Relaxed structures from a DFT study of N on O's site next to interstitial H in Y2O3 (Ia-3)

They can include metastable forms and reference structures, such as a clean host or a free molecule. Learned potentials proposed many of the starting structures, and made any amorphous part.

A periodic cell (HNO95Y64, charge -2), relaxed in DD-r2SCAN (26.7% exact exchange):
161
Lattice="0 -10.5661 -10.5661 10.5661 0 10.5661 -10.5661 -10.5661 0" pbc="T T T"
O -1.597 -11.828 -9.406
O -4.122 -14.234 -9.294
O -6.561 -17.006 -8.957
Y -7.924 -18.495 -7.925
Y -4.949 -15.844 -7.923
Y -2.635 -13.212 -7.924
Y -0.345 -10.567 -7.923
O -6.566 -14.67 -6.874
O -3.982 -11.718 -6.894
O 1.264 -9.417 -6.886
O -6.443 -19.536 -6.546
O -4.152 -17.431 -6.544
O -1.148 -12.167 -6.548
O -8.957 -17.15 -6.433
O -3.672 -14.58 -6.445
O -1.601 -9.303 -6.437
Y -5.272 -13.215 -5.626
Y -0.002 -7.926 -5.628
Y -2.64 -16.2 -5.291
Y -7.921 -15.518 -5.286
Y -2.641 -10.912 -5.282
Y 2.639 -10.223 -5.283
Y -5.272 -18.502 -4.938
Y -0.002 -13.208 -4.936
O -3.733 -19.881 -4.075
O -6.877 -17.128 -4.126
O -1.609 -14.572 -4.129
O 1.602 -11.834 -4.132
O -3.68 -9.299 -4.131
O -1.16 -17.421 -3.996
O -6.425 -14.257 -4.005
O -4.118 -12.165 -4.012
O 1.151 -8.965 -4.021
O -1.155 -6.885 -4.019
O -4.014 -17.016 -3.674
O -9.282 -14.681 -3.68
O 1.26 -14.691 -3.682
O -1.265 -11.72 -3.683
O 3.997 -9.422 -3.674
Y -2.631 -18.509 -2.662
Y -0.341 -5.26 -2.661
Y -5.62 -15.857 -2.643
Y -0.349 -15.848 -2.64
Y -7.92 -13.217 -2.619
Y -2.641 -13.202 -2.638
Y 2.639 -13.209 -2.64
Y -4.946 -10.561 -2.644
Y 0.344 -10.565 -2.642
Y 5.623 -10.576 -2.632
Y -2.643 -7.922 -2.64
Y 2.637 -7.924 -2.645
O -1.265 -19.973 -1.588
O 1.266 -17.001 -1.598
O -4.011 -14.692 -1.611
O -6.539 -11.722 -1.582
O 4.009 -11.736 -1.597
O -1.268 -9.41 -1.618
O 1.272 -6.431 -1.619
O -1.164 -14.248 -1.27
O 1.144 -12.177 -1.298
O -4.126 -8.96 -1.272
O 6.447 -8.964 -1.256
O 4.128 -6.894 -1.275
O -1.153 -3.676 -1.268
O -1.606 -17.121 -1.152
O 3.675 -14.583 -1.153
O -9.4 -12.171 -1.229
O -3.675 -11.834 -1.154
O 1.6 -9.295 -1.168
O -1.601 -6.544 -1.165
O -6.863 -14.592 -1.143
O 6.883 -11.835 -1.14
Y 0.002 -18.488 -0.347
Y -5.276 -13.207 -0.343
Y 5.27 -13.205 -0.325
Y -0.006 -7.929 -0.338
Y 2.636 -16.18 0.015
Y -2.642 -15.51 -0.002
Y -7.922 -10.91 0.006
Y 2.639 -10.907 0
Y -2.62 -10.221 0.028
Y 7.926 -10.22 0
Y 2.641 -5.626 -0.009
Y -2.646 -4.942 0.001
Y -0.005 -13.196 0.346
Y -5.271 -7.919 0.35
Y 5.289 -7.924 0.34
Y -0.001 -2.64 0.347
O 3.698 -9.289 1.141
O -3.705 -6.531 1.142
O 1.61 -4.005 1.148
O 1.588 -14.569 1.181
O -1.615 -11.849 1.171
O -6.89 -9.297 1.159
O -1.147 -8.969 1.24
O 1.162 -6.862 1.247
O 6.895 -6.557 1.161
O 1.159 -17.46 1.266
O -4.151 -14.274 1.254
O -6.438 -12.169 1.27
O 4.106 -12.159 1.288
O 9.416 -8.96 1.273
O 1.256 -11.709 1.497
O -1.281 -14.71 1.594
O -4.03 -9.416 1.586
O 6.562 -9.408 1.602
O 4.031 -6.417 1.574
O -1.264 -4.118 1.592
O 1.269 -1.151 1.614
Y 0.338 -15.857 2.637
Y -2.671 -13.208 2.637
Y -5.626 -10.565 2.643
Y 4.951 -10.566 2.642
Y 2.652 -7.896 2.64
Y 7.922 -7.925 2.647
Y 0.35 -5.279 2.64
Y 5.624 -5.289 2.644
Y 2.643 -2.64 2.642
Y -2.596 -7.979 2.688
Y 2.527 -13.094 2.752
Y -0.308 -10.609 2.777
O 1.298 -9.284 3.626
O -4.072 -11.748 3.674
O -1.269 -6.38 3.677
O 9.294 -6.449 3.684
O 4.009 -4.128 3.678
O 1.138 -14.359 4.036
O -1.295 -12.277 4.041
O 4.129 -8.963 4.003
O 6.436 -6.897 4.016
O 1.154 -3.659 4.014
H 1.197 -11.77 4.095
O 1.628 -6.497 4.094
O 6.856 -4.035 4.129
O 3.662 -1.27 4.131
O 3.789 -11.816 4.15
N -1.595 -9.304 4.167
Y -0.025 -7.931 4.93
Y 5.278 -2.642 4.944
Y 2.55 -10.283 5.206
Y -2.639 -10.897 5.265
Y 7.927 -5.616 5.287
Y 2.636 -4.935 5.28
Y 0.07 -13.119 5.564
Y 5.262 -7.944 5.624
O 3.676 -6.551 6.438
O 8.97 -4.013 6.433
O 1.658 -11.819 6.573
O 1.154 -8.973 6.552
O 4.117 -3.69 6.555
O 6.403 -1.628 6.58
O -1.25 -11.723 6.902
O 4.011 -9.418 6.879
O 6.546 -6.439 6.884
Y 0.354 -10.569 7.931
Y 2.64 -7.943 7.907
Y 4.935 -5.287 7.929
Y 7.935 -2.64 7.904
O 6.544 -4.128 8.97
O 4.121 -6.883 9.302
O 1.606 -9.295 9.42

A periodic cell (HNO95Y64, charge +3, net moment 1 μB), relaxed in r2SCAN:
161
Lattice="0 -10.6089 -10.6089 10.6089 0 10.6089 -10.6089 -10.6089 0" pbc="T T T"
O -1.622 -11.894 -9.46
O -4.149 -14.356 -9.345
O -6.601 -17.049 -9.021
Y -8.003 -18.505 -7.955
Y -2.661 -13.273 -7.954
Y -0.364 -10.617 -7.96
Y -4.966 -15.924 -7.943
O -6.571 -14.768 -6.906
O -4.024 -11.778 -6.906
O 1.264 -9.442 -6.929
O -6.529 -19.567 -6.573
O -4.124 -17.55 -6.584
O -1.165 -12.223 -6.579
O -9.017 -17.177 -6.463
O -3.699 -14.654 -6.466
O -1.631 -9.327 -6.462
Y -0.005 -7.972 -5.661
Y -5.3 -13.266 -5.64
Y -2.655 -16.247 -5.281
Y -7.953 -15.564 -5.298
Y -2.658 -10.956 -5.293
Y 2.607 -10.223 -5.267
Y -5.31 -18.549 -4.958
Y -0.008 -13.261 -4.962
O -3.68 -19.926 -4.155
O 1.616 -11.883 -4.15
O -6.916 -17.182 -4.143
O -1.61 -14.637 -4.141
O -3.698 -9.335 -4.094
O -1.154 -17.518 -4.025
O -6.474 -14.306 -4.021
O -4.152 -12.216 -4.01
O 1.148 -8.99 -4.031
O -1.178 -6.933 -4.015
O -4.035 -17.063 -3.695
O -9.365 -14.75 -3.699
O 1.275 -14.76 -3.699
O -1.272 -11.774 -3.686
O 4.029 -9.441 -3.702
Y -0.344 -15.914 -2.653
Y -7.958 -13.27 -2.652
Y -2.651 -13.274 -2.652
Y 0.355 -10.611 -2.66
Y 5.651 -10.593 -2.673
Y -2.652 -18.552 -2.646
Y -5.652 -15.91 -2.646
Y 2.624 -13.256 -2.626
Y -4.961 -10.628 -2.628
Y -2.663 -7.973 -2.606
Y 2.654 -7.945 -2.648
Y -0.345 -5.311 -2.646
O -1.276 -20.056 -1.614
O 1.272 -17.072 -1.608
O -4.036 -14.758 -1.571
O -6.578 -11.783 -1.594
O 4.043 -11.772 -1.633
O -1.263 -9.467 -1.61
O 1.258 -6.454 -1.614
O -1.15 -14.312 -1.272
O -9.458 -12.219 -1.273
O 1.177 -12.202 -1.283
O 6.453 -9.009 -1.289
O 4.133 -6.91 -1.272
O -1.18 -3.7 -1.305
O -1.614 -17.185 -1.152
O 3.695 -14.636 -1.163
O 6.911 -11.885 -1.215
O 1.609 -9.328 -1.161
O -1.604 -6.589 -1.154
O -6.916 -14.639 -1.147
O -3.684 -11.904 -1.133
O -4.12 -9.049 -1.124
Y -0.011 -18.564 -0.342
Y -5.316 -13.269 -0.329
Y 5.307 -13.262 -0.349
Y 0.015 -7.954 -0.338
Y -2.549 -10.324 -0.065
Y 2.617 -16.228 -0.005
Y -2.646 -15.581 -0.015
Y -7.99 -10.97 -0.035
Y 2.68 -10.937 -0.002
Y 7.954 -10.27 -0.012
Y 2.644 -5.652 -0.014
Y -2.66 -4.983 -0.003
Y 0.075 -13.275 0.302
Y 5.304 -7.969 0.324
Y -5.396 -7.863 0.269
Y -0.024 -2.657 0.334
O -1.498 -11.891 1.089
O -6.879 -9.299 1.116
O 1.62 -14.637 1.17
O 3.708 -9.325 1.16
O -3.703 -6.701 1.161
O 6.896 -6.568 1.159
O 1.597 -4.037 1.156
O 1.134 -17.498 1.276
O -6.52 -12.233 1.28
O 4.17 -12.212 1.266
O -1.192 -9.008 1.275
O 9.436 -8.999 1.273
O 1.163 -6.924 1.276
O -4.137 -14.277 1.356
O -1.262 -14.733 1.599
O 1.307 -11.758 1.605
O 6.583 -9.443 1.599
O 4.034 -6.444 1.608
O -1.282 -4.169 1.587
O 1.269 -1.168 1.616
O -3.803 -10.028 2.1
Y -2.52 -13.21 2.493
Y 7.954 -7.962 2.633
Y 0.346 -5.309 2.638
Y 5.602 -5.34 2.602
Y 2.604 -2.694 2.628
Y 0.344 -15.897 2.669
Y 2.679 -13.254 2.653
Y -5.946 -10.583 2.653
Y -0.301 -10.594 2.652
Y 4.978 -10.612 2.655
Y 2.663 -7.971 2.654
Y -2.555 -7.896 2.723
N -3.716 -11.06 3.03
O 1.302 -9.452 3.702
O -1.263 -6.456 3.705
O 9.328 -6.465 3.703
O 4.081 -4.134 3.737
O 1.168 -14.289 4.029
O -1.182 -12.227 4.027
O 4.171 -8.994 4.036
O 6.455 -6.815 4.046
O 1.165 -3.713 4.028
O 3.71 -11.885 4.147
O 1.623 -6.576 4.136
O -1.526 -9.299 4.174
O 3.689 -1.267 4.171
O 7.06 -3.725 4.331
Y 0.05 -7.937 4.994
H 7.693 -3.434 5.032
Y 5.116 -2.647 5.077
Y 2.678 -10.275 5.31
Y 2.62 -4.99 5.314
Y -2.538 -10.866 5.352
Y 7.992 -5.778 5.358
Y 0.031 -13.254 5.639
Y 5.295 -7.965 5.667
O 8.92 -4.002 6.365
O 6.5 -1.565 6.415
O 1.614 -11.882 6.467
O 3.699 -6.575 6.472
O 1.176 -9.004 6.587
O 4.123 -3.693 6.601
O -1.264 -11.749 6.908
O 4.042 -9.444 6.937
O 6.578 -6.492 6.951
Y 2.634 -7.958 7.949
Y 0.354 -10.601 7.964
Y 4.958 -5.301 7.963
Y 7.955 -2.646 7.957
O 6.581 -4.144 8.98
O 4.141 -6.892 9.323
O 1.61 -9.33 9.456

A periodic cell (HNO95Y64), relaxed in r2SCAN:
161
Lattice="0 -10.6089 -10.6089 10.6089 0 10.6089 -10.6089 -10.6089 0" pbc="T T T"
O -1.597 -11.875 -9.456
O -4.139 -14.3 -9.348
O -6.573 -17.071 -9.006
Y -4.947 -15.917 -7.973
Y -2.633 -13.256 -7.977
Y -0.338 -10.6 -7.955
Y -7.948 -18.553 -7.948
O -6.565 -14.743 -6.941
O -4.006 -11.741 -6.949
O 1.279 -9.436 -6.913
O -6.462 -19.609 -6.574
O -4.152 -17.521 -6.578
O -1.15 -12.213 -6.583
O -3.664 -14.641 -6.506
O -1.601 -9.326 -6.46
O -8.977 -17.165 -6.447
Y -5.276 -13.241 -5.761
Y 0.01 -7.945 -5.648
Y -2.662 -16.257 -5.303
Y -7.913 -15.543 -5.287
Y -2.647 -10.948 -5.31
Y 2.651 -10.264 -5.304
Y -5.305 -18.568 -4.955
Y -0.002 -13.263 -4.961
O -3.696 -19.949 -4.145
O -6.912 -17.189 -4.128
O -1.612 -14.641 -4.147
O -4.152 -12.222 -4.052
O 1.605 -11.884 -4.148
O -3.7 -9.339 -4.148
O -1.159 -17.521 -4.031
N -6.371 -14.248 -3.989
O 1.153 -9.004 -4.03
O -1.162 -6.917 -4.03
O -4.024 -17.094 -3.686
O -9.332 -14.762 -3.693
O 1.272 -14.755 -3.696
O -1.28 -11.77 -3.698
O 4.027 -9.451 -3.695
H -5.713 -13.641 -3.479
Y -2.645 -18.572 -2.652
Y -0.347 -15.913 -2.653
Y -2.656 -13.265 -2.659
Y 2.651 -13.262 -2.655
Y -4.969 -10.615 -2.659
Y 0.339 -10.613 -2.654
Y 5.65 -10.607 -2.652
Y -2.657 -7.963 -2.655
Y 2.639 -7.963 -2.65
Y -0.348 -5.312 -2.654
Y -5.634 -15.976 -2.599
Y -8.017 -13.278 -2.598
O -1.271 -20.054 -1.602
O 1.274 -17.068 -1.607
O -4.033 -14.756 -1.602
O -6.589 -11.782 -1.606
O 4.029 -11.767 -1.615
O -1.282 -9.455 -1.609
O 1.266 -6.467 -1.603
O -1.163 -14.302 -1.277
O -9.475 -12.195 -1.25
O 1.157 -12.22 -1.278
O -4.154 -9.008 -1.279
O 6.465 -8.997 -1.273
O 4.12 -6.951 -1.25
O -1.152 -3.698 -1.276
O -1.608 -17.186 -1.157
O 3.697 -14.638 -1.161
O -3.704 -11.888 -1.168
O 6.916 -11.88 -1.159
O 1.597 -9.339 -1.159
O -1.614 -6.583 -1.163
O -6.917 -14.655 -1.109
Y 5.306 -13.259 -0.351
Y 0.004 -18.559 -0.339
Y -5.311 -13.267 -0.332
Y -0.009 -7.962 -0.344
Y 2.654 -16.256 -0.001
Y -2.647 -15.566 0.005
Y 2.65 -10.954 -0.007
Y -7.957 -10.946 0.009
Y -2.66 -10.27 -0.002
Y 7.96 -10.259 0
Y 2.642 -5.663 0.018
Y -2.651 -4.961 -0.008
Y -0.004 -13.26 0.342
Y -5.306 -7.959 0.341
Y 5.305 -7.96 0.356
Y -0.001 -2.652 0.354
O 1.607 -14.636 1.155
O -1.615 -11.886 1.158
O -6.914 -9.33 1.165
O 3.69 -9.334 1.159
O -3.692 -6.582 1.153
O 6.914 -6.574 1.161
O 1.602 -4.034 1.168
O 1.163 -17.516 1.283
O -4.143 -14.304 1.281
O -6.465 -12.213 1.28
O 4.148 -12.213 1.262
O -1.167 -9.004 1.274
O 9.454 -8.995 1.277
O 1.147 -6.922 1.284
O -1.269 -14.753 1.613
O 1.269 -11.764 1.599
O -4.034 -9.451 1.607
O 6.583 -9.439 1.606
O 4.028 -6.47 1.623
O -1.273 -4.149 1.602
O 1.279 -1.157 1.619
Y 2.648 -13.253 2.639
Y 4.955 -10.592 2.637
Y 0.358 -15.903 2.664
Y -2.651 -13.263 2.656
Y -5.65 -10.608 2.657
Y -0.348 -10.61 2.651
Y -2.655 -7.96 2.654
Y 2.645 -7.961 2.661
Y 7.964 -7.95 2.654
Y 0.339 -5.308 2.658
Y 5.649 -5.305 2.656
Y 2.652 -2.654 2.655
O -4.03 -11.769 3.697
O 1.271 -9.458 3.702
O -1.281 -6.466 3.699
O 9.344 -6.456 3.699
O 4.03 -4.146 3.698
O 1.178 -14.294 4.037
O -1.156 -12.22 4.031
O 4.142 -8.996 4.032
O 6.468 -6.914 4.031
O 1.157 -3.698 4.032
O 3.694 -11.863 4.106
O -1.612 -9.337 4.145
O 1.604 -6.581 4.15
O 6.912 -4.031 4.149
O 3.695 -1.275 4.149
Y -0.003 -7.959 4.961
Y 5.304 -2.653 4.961
Y -2.653 -10.957 5.305
Y 2.653 -10.277 5.31
Y 7.957 -5.65 5.307
Y 2.65 -4.96 5.305
Y 0.005 -13.26 5.65
Y 5.302 -7.957 5.648
O 1.598 -11.884 6.483
O 3.696 -6.578 6.462
O 9.004 -4.03 6.463
O 1.158 -8.998 6.58
O 4.144 -3.696 6.578
O 6.464 -1.611 6.581
O -1.276 -11.765 6.914
O 4.027 -9.45 6.913
O 6.578 -6.466 6.913
Y 0.341 -10.6 7.959
Y 2.651 -7.954 7.955
Y 4.959 -5.304 7.955
Y 7.961 -2.65 7.956
O 6.582 -4.145 8.993
O 4.146 -6.912 9.333
O 1.612 -9.327 9.453

A periodic cell (HNO95Y64, charge -2), relaxed in r2SCAN:
161
Lattice="0 -10.6089 -10.6089 10.6089 0 10.6089 -10.6089 -10.6089 0" pbc="T T T"
O -1.604 -11.878 -9.446
O -4.141 -14.291 -9.329
O -6.59 -17.072 -8.993
Y -7.956 -18.57 -7.957
Y -4.97 -15.909 -7.955
Y -2.646 -13.266 -7.956
Y -0.346 -10.61 -7.955
O -6.595 -14.731 -6.901
O -3.996 -11.763 -6.922
O 1.271 -9.457 -6.914
O -6.468 -19.615 -6.574
O -4.17 -17.502 -6.572
O -1.15 -12.217 -6.576
O -8.993 -17.221 -6.457
O -3.686 -14.637 -6.469
O -1.608 -9.338 -6.461
Y -5.293 -13.269 -5.648
Y -0.002 -7.958 -5.65
Y -2.651 -16.265 -5.312
Y -7.952 -15.582 -5.307
Y -2.652 -10.955 -5.303
Y 2.65 -10.265 -5.304
Y -5.294 -18.577 -4.958
Y -0.002 -13.262 -4.957
O 1.609 -11.884 -4.151
O -3.747 -19.959 -4.095
O -6.905 -17.199 -4.145
O -1.616 -14.63 -4.148
O -3.695 -9.335 -4.149
O -1.164 -17.493 -4.011
O -6.449 -14.314 -4.019
O -4.137 -12.214 -4.026
O 1.153 -9.001 -4.035
O -1.158 -6.913 -4.033
O -4.029 -17.083 -3.689
O 1.267 -14.753 -3.697
O -9.318 -14.742 -3.696
O -1.272 -11.766 -3.698
O 4.012 -9.463 -3.688
Y -2.643 -18.584 -2.672
Y -5.642 -15.921 -2.654
Y -0.349 -15.913 -2.65
Y 2.65 -13.263 -2.651
Y -4.967 -10.603 -2.654
Y 0.345 -10.608 -2.653
Y -2.654 -7.954 -2.65
Y 2.648 -7.956 -2.655
Y -0.342 -5.281 -2.672
Y -7.952 -13.271 -2.629
Y -2.651 -13.256 -2.648
Y 5.645 -10.619 -2.643
O -1.272 -20.056 -1.595
O 1.273 -17.068 -1.605
O -4.026 -14.754 -1.618
O -6.568 -11.768 -1.588
O 4.024 -11.782 -1.604
O -1.275 -9.45 -1.624
O 1.279 -6.454 -1.626
O -1.166 -14.306 -1.277
O 1.146 -12.227 -1.306
O -4.145 -8.996 -1.279
O 6.472 -9 -1.263
O 4.147 -6.922 -1.282
O -1.155 -3.691 -1.276
O -1.612 -17.192 -1.155
O 3.69 -14.639 -1.155
O -9.441 -12.22 -1.237
O -3.689 -11.883 -1.157
O 1.606 -9.331 -1.171
O -1.607 -6.573 -1.168
O -6.89 -14.649 -1.145
O 6.911 -11.885 -1.142
Y 0.002 -18.563 -0.348
Y -5.297 -13.26 -0.344
Y 5.292 -13.258 -0.325
Y -0.007 -7.961 -0.339
Y 2.646 -16.245 0.015
Y -2.653 -15.573 -0.002
Y -7.954 -10.954 0.007
Y 2.651 -10.95 -0.001
Y -2.63 -10.263 0.028
Y 7.959 -10.262 0
Y 2.652 -5.648 -0.009
Y -2.658 -4.963 0.001
Y -0.005 -13.25 0.346
Y 5.31 -7.956 0.34
Y -0.001 -2.651 0.348
Y -5.292 -7.95 0.35
O 3.713 -9.324 1.144
O -3.721 -6.559 1.144
O 1.594 -14.626 1.185
O -1.621 -11.898 1.175
O -6.918 -9.333 1.161
O -1.149 -9.006 1.248
O 6.923 -6.585 1.164
O 1.616 -4.02 1.151
O 1.161 -17.531 1.273
O -4.17 -14.332 1.261
O -6.462 -12.219 1.277
O 4.124 -12.208 1.295
O 9.457 -8.996 1.28
O 1.164 -6.891 1.254
O 1.263 -11.754 1.503
O -1.288 -14.771 1.601
O -4.044 -9.456 1.593
O 6.591 -9.448 1.609
O 4.046 -6.441 1.58
O -1.271 -4.138 1.599
O 1.276 -1.154 1.621
Y 0.339 -15.921 2.647
Y -2.682 -13.262 2.648
Y -5.648 -10.607 2.653
Y 4.972 -10.609 2.652
Y -2.605 -8.013 2.699
Y 7.954 -7.957 2.658
Y 2.663 -7.928 2.651
Y 0.351 -5.301 2.651
Y 5.646 -5.31 2.655
Y 2.654 -2.651 2.653
Y 2.535 -13.145 2.764
Y -0.309 -10.653 2.789
O 1.303 -9.324 3.641
O -4.085 -11.793 3.689
O 9.329 -6.473 3.699
O -1.275 -6.407 3.692
O 4.023 -4.147 3.693
O 4.147 -9 4.018
O 6.459 -6.925 4.03
O 1.157 -3.674 4.029
O 1.14 -14.417 4.052
O -1.297 -12.326 4.056
H 1.205 -11.821 4.108
O 1.635 -6.525 4.112
O 6.884 -4.049 4.148
O 3.677 -1.277 4.15
O 3.805 -11.865 4.17
N -1.6 -9.342 4.183
Y -0.025 -7.963 4.952
Y 5.3 -2.653 4.965
Y 2.56 -10.326 5.226
Y -2.65 -10.941 5.286
Y 7.959 -5.638 5.309
Y 2.646 -4.956 5.301
Y 0.072 -13.171 5.587
Y 5.283 -7.977 5.647
O 3.691 -6.58 6.462
O 9.007 -4.027 6.456
O 1.665 -11.868 6.597
O 1.157 -9.01 6.58
O 4.136 -3.705 6.584
O 6.428 -1.635 6.608
O -1.257 -11.768 6.93
O 4.025 -9.459 6.907
O 6.574 -6.463 6.912
Y 2.652 -7.975 7.938
Y 7.968 -2.651 7.935
Y 0.354 -10.612 7.963
Y 4.956 -5.308 7.962
O 6.573 -4.146 9.006
O 4.139 -6.911 9.337
O 1.613 -9.331 9.46
